Relaxed crystal structures

GeO2 (C2/m), relaxed in r2SCAN+U:
{"group": "C2/m", "cell": {"a": 13.653, "b": 2.869, "c": 4.494, "beta": 92.56}, "sites": [["Ge", "2a", 0, 0, 0], ["Ge", "4i", 0.3416, 0, 0.474], ["O", "4i", 0.0973, 0, 0.3155], ["O", "4i", 0.2267, 0, 0.7137], ["O", "4i", 0.4367, 0, 0.1824]]}
